Relaxed crystal structures

Ti4SiC2 (Cmcm), relaxed in r2SCAN:
{"group": "Cmcm", "cell": {"a": 6.075, "b": 10.507, "c": 22.891}, "sites": [["Ti", "8f", 0, 0.1589, 0.0567], ["Ti", "8f", 0, 0.6621, 0.0582], ["Ti", "16h", 0.2565, 0.4244, 0.0546], ["Ti", "8f", 0, 0.0004, 0.1605], ["Ti", "8f", 0, 0.5075, 0.1638], ["Ti", "16h", 0.2551, 0.2504, 0.1609], ["Si", "4c", 0, 0.1688, 0.25], ["Si", "4c", 0, 0.6778, 0.25], ["Si", "8g", 0.2509, 0.4152, 0.25], ["C", "4a", 0, 0, 0], ["C", "4b", 0, 0.5, 0], ["C", "8f", 0, 0.8337, 0.1085], ["C", "16h", 0.2494, 0.0844, 0.11]]}

ZrTiC (Imma), relaxed in PBEsol:
{"group": "Imma", "cell": {"a": 6.476, "b": 6.319, "c": 8.781}, "sites": [["Zr", "8h", 0, 0.0041, 0.2576], ["Ti", "8i", 0.2197, 0.25, 0.0118], ["C", "4a", 0, 0, 0], ["C", "4c", 0.25, 0.25, 0.25]]}
